Relaxed structures: Ba3SnCl2

The outermost plane of Ba on both faces of a (010) film of Ba3SnCl2 was replaced by Ca, Sr or Pb. The film has 18 atoms in its cell. They relaxed, at the in-plane lattice that an earlier step gave it.

A (010) film of Ba3SnCl2, about 10 Å thick (on the ordered crystal's own axes), relaxed in PBEsol (GPAW):
18
Lattice="13.7366 0 0 0 4.7642 0 0 0 19.6325" pbc="T T F"
Sn 0 0 6.484
Cl 4.754 0 6.483
Cl 8.983 0 6.483
Ba 2.347 2.382 6.548
Ba 11.389 2.382 6.548
Ba 6.868 2.382 6.621
Ba 0 0 9.816
Ba 4.497 0 9.816
Ba 9.239 0 9.816
Cl 2.27 2.382 9.816
Sn 6.868 2.382 9.816
Cl 11.467 2.382 9.816
Ba 6.868 2.382 13.012
Sn 0 0 13.149
Cl 4.754 0 13.15
Cl 8.983 0 13.15
Ba 2.347 2.382 13.084
Ba 11.389 2.382 13.084

A (010) film of Ba3SnCl2, about 10 Å thick (on the ordered crystal's own axes), with Ca for the outermost Ba, relaxed in PBEsol (GPAW):
18
Lattice="13.7366 0 0 0 4.7642 0 0 0 19.6674" pbc="T T F"
Sn 0 0 6.465
Cl 5.081 0 6.657
Cl 8.655 0 6.657
Ca 1.839 2.382 6.733
Ca 11.898 2.382 6.733
Ca 6.868 2.382 6.919
Ba 0 0 9.834
Ba 4.551 0 9.834
Ba 9.186 0 9.834
Cl 2.241 2.382 9.834
Sn 6.868 2.382 9.834
Cl 11.496 2.382 9.834
Ca 6.868 2.382 12.748
Ca 1.839 2.382 12.935
Ca 11.898 2.382 12.935
Cl 5.081 0 13.01
Cl 8.655 0 13.01
Sn 0 0 13.202

A (010) film of Ba3SnCl2, about 10 Å thick (on the ordered crystal's own axes), with Sr for the outermost Ba, relaxed in PBEsol (GPAW):
18
Lattice="13.7366 0 0 0 4.7642 0 0 0 19.6674" pbc="T T F"
Sn 0 0 6.473
Cl 4.912 0 6.544
Cl 8.825 0 6.544
Sr 2.099 2.382 6.633
Sr 11.638 2.382 6.633
Sr 6.868 2.382 6.771
Ba 0 0 9.834
Ba 4.521 0 9.834
Ba 9.216 0 9.834
Cl 2.283 2.382 9.834
Sn 6.868 2.382 9.834
Cl 11.453 2.382 9.834
Sr 6.868 2.382 12.896
Sr 2.099 2.382 13.034
Sr 11.638 2.382 13.034
Cl 4.912 0 13.124
Cl 8.825 0 13.124
Sn 0 0 13.195

A (010) film of Ba3SnCl2, about 10 Å thick (on the ordered crystal's own axes), with Pb for the outermost Ba, relaxed in PBEsol (GPAW):
18
Lattice="13.7366 0 0 0 4.7642 0 0 0 19.6674" pbc="T T F"
Sn 0 0 6.074
Pb 1.693 2.382 6.632
Pb 12.044 2.382 6.632
Cl 4.938 0 6.873
Cl 8.799 0 6.873
Pb 6.868 2.382 6.964
Ba 0 0 9.834
Ba 4.434 0 9.834
Ba 9.302 0 9.834
Cl 2.112 2.382 9.834
Sn 6.868 2.382 9.834
Cl 11.625 2.382 9.834
Pb 6.868 2.382 12.704
Cl 4.938 0 12.794
Cl 8.799 0 12.794
Pb 1.693 2.382 13.035
Pb 12.044 2.382 13.035
Sn 0 0 13.593
